Relaxed structures: Fm-3m PbSe(110) on Pnma LaLuO3(001)

2 cells of PbSe(110) on 1 of LaLuO3(001), with [001] along [100]; the film is strained by −3.1% and −4.5% in the plane and +4.0% along its normal. The learned potential PET-MAD placed the film on the substrate, for up to three pairs of terminations. DFT then relaxed up to 6 Å on each side of the interface, with the rest of the substrate held and the rest of the film rigid, and the same atoms of each slab alone.

The interface (14 La, 14 Lu, 42 O, 22 Pb and 22 Se atoms), relaxed in r2SCAN+rVV10:
114
Lattice="5.9562 0 0 0 8.2952 0 0 0 57.6" pbc="T T F"
O 2.163 0.174 7.006
O 2.163 3.971 7.006
O 0.392 6.22 7.402
La 2.839 6.222 7.587
La 3.184 2.075 7.758
Lu 0.202 4.17 7.878
Lu 0.203 8.272 7.881
O 5.607 2.073 8.091
O 4.219 4.7 8.94
O 4.22 7.737 8.941
O 1.04 4.445 9.756
O 1.039 7.994 9.759
O 2.705 2.074 10.016
La 5.629 6.217 10.582
Lu 3 4.162 10.681
Lu 3 8.28 10.681
La 0.314 2.074 10.809
O 3.257 6.222 11.386
O 4.749 0.563 11.862
O 4.751 3.589 11.86
O 1.803 0.511 12.463
O 1.803 3.636 12.463
O 0.281 6.221 12.92
La 3.267 2.074 13.514
Lu 0 0 13.593
Lu 0 4.148 13.593
La 2.689 6.221 13.673
O 5.675 2.074 14.266
O 4.153 4.659 14.724
O 4.153 7.784 14.724
O 1.175 4.659 15.351
O 1.175 7.784 15.351
O 2.696 2.074 15.809
La 5.667 6.221 16.403
Lu 2.978 0 16.482
Lu 2.978 4.148 16.482
La 0.289 2.074 16.562
O 3.26 6.221 17.155
O 4.781 0.511 17.613
O 4.781 3.636 17.613
O 1.803 0.511 18.24
O 1.803 3.636 18.24
O 0.281 6.221 18.698
La 3.267 2.074 19.291
Lu 0 0 19.371
Lu 0 4.148 19.371
La 2.689 6.221 19.451
O 5.675 2.074 20.044
O 4.153 4.659 20.502
O 4.153 7.784 20.502
O 1.222 4.653 21.108
O 1.222 7.79 21.108
O 2.725 2.074 21.637
La 5.668 6.221 22.167
Lu 2.994 0.004 22.275
La 0.302 2.074 22.324
Lu 2.994 4.142 22.275
O 3.212 6.221 22.959
O 4.963 0.267 23.173
O 4.964 3.881 23.172
O 1.84 0.517 24.111
O 1.839 3.627 24.108
O 0.325 6.221 24.606
Lu 5.846 0.025 25.047
Lu 5.846 4.123 25.047
La 2.687 6.223 25.206
La 3.021 2.074 25.416
O 5.364 2.074 25.406
O 3.987 4.486 26.041
O 3.989 7.957 26.044
Se 1.247 0.005 27.83
Se 1.246 4.154 27.828
Pb 4.299 0.135 28.249
Pb 4.297 4.026 28.249
Pb 1.264 6.228 30.047
Se 4.234 6.23 30.139
Pb 1.258 2.081 30.292
Se 4.23 2.081 30.672
Se 1.254 4.176 32.521
Se 1.254 8.28 32.519
Pb 4.234 4.177 32.65
Pb 4.234 8.281 32.65
Pb 1.25 2.081 34.846
Se 4.228 2.081 34.846
Pb 1.25 6.229 34.846
Se 4.228 6.229 34.846
Se 1.25 0.007 37.106
Pb 4.228 0.007 37.106
Se 1.25 4.155 37.106
Pb 4.228 4.155 37.106
Pb 1.25 2.081 39.366
Se 4.228 2.081 39.366
Pb 1.25 6.229 39.366
Se 4.228 6.229 39.366
Se 1.25 0.007 41.626
Pb 4.228 0.007 41.626
Se 1.25 4.155 41.626
Pb 4.228 4.155 41.626
Pb 1.25 2.081 43.885
Se 4.228 2.081 43.885
Pb 1.25 6.229 43.885
Se 4.228 6.229 43.885
Se 1.254 0.007 46.035
Pb 4.23 0.01 46.037
Se 1.254 4.155 46.035
Pb 4.23 4.157 46.037
Pb 1.248 2.084 48.544
Se 4.226 2.086 48.526
Pb 1.248 6.231 48.544
Se 4.226 6.234 48.526
Pb 4.23 0.014 50.523
Pb 4.23 4.162 50.523
Se 1.245 0.011 50.555
Se 1.245 4.159 50.555

The strained slab of Fm-3m PbSe(110) alone (22 Pb and 22 Se atoms), relaxed in r2SCAN+rVV10:
44
Lattice="5.9562 0 0 0 8.2952 0 0 0 35.84" pbc="T T F"
Se 1.242 0.005 6.711
Se 1.234 4.15 6.708
Pb 4.247 0.004 6.802
Pb 4.183 4.151 6.798
Pb 1.242 2.08 8.742
Pb 1.24 6.224 8.742
Se 4.22 2.079 8.799
Se 4.218 6.225 8.798
Se 1.237 0.006 11.216
Se 1.237 4.152 11.217
Pb 4.222 0.005 11.258
Pb 4.208 4.152 11.259
Pb 1.241 2.079 13.398
Se 4.219 2.079 13.398
Pb 1.241 6.227 13.398
Se 4.219 6.227 13.398
Se 1.241 0.005 15.658
Pb 4.219 0.005 15.658
Se 1.241 4.153 15.658
Pb 4.219 4.153 15.658
Pb 1.241 2.079 17.917
Se 4.219 2.079 17.917
Pb 1.241 6.227 17.917
Se 4.219 6.227 17.917
Se 1.241 0.005 20.177
Pb 4.219 0.005 20.177
Se 1.241 4.153 20.177
Pb 4.219 4.153 20.177
Pb 1.241 2.079 22.437
Se 4.219 2.079 22.437
Pb 1.241 6.227 22.437
Se 4.219 6.227 22.437
Se 1.245 0.005 24.587
Pb 4.22 0.008 24.589
Se 1.245 4.153 24.587
Pb 4.22 4.155 24.589
Pb 1.239 2.082 27.096
Se 4.217 2.084 27.077
Pb 1.239 6.229 27.096
Se 4.217 6.231 27.077
Se 1.236 0.009 29.106
Pb 4.221 0.012 29.075
Se 1.236 4.157 29.106
Pb 4.221 4.16 29.075
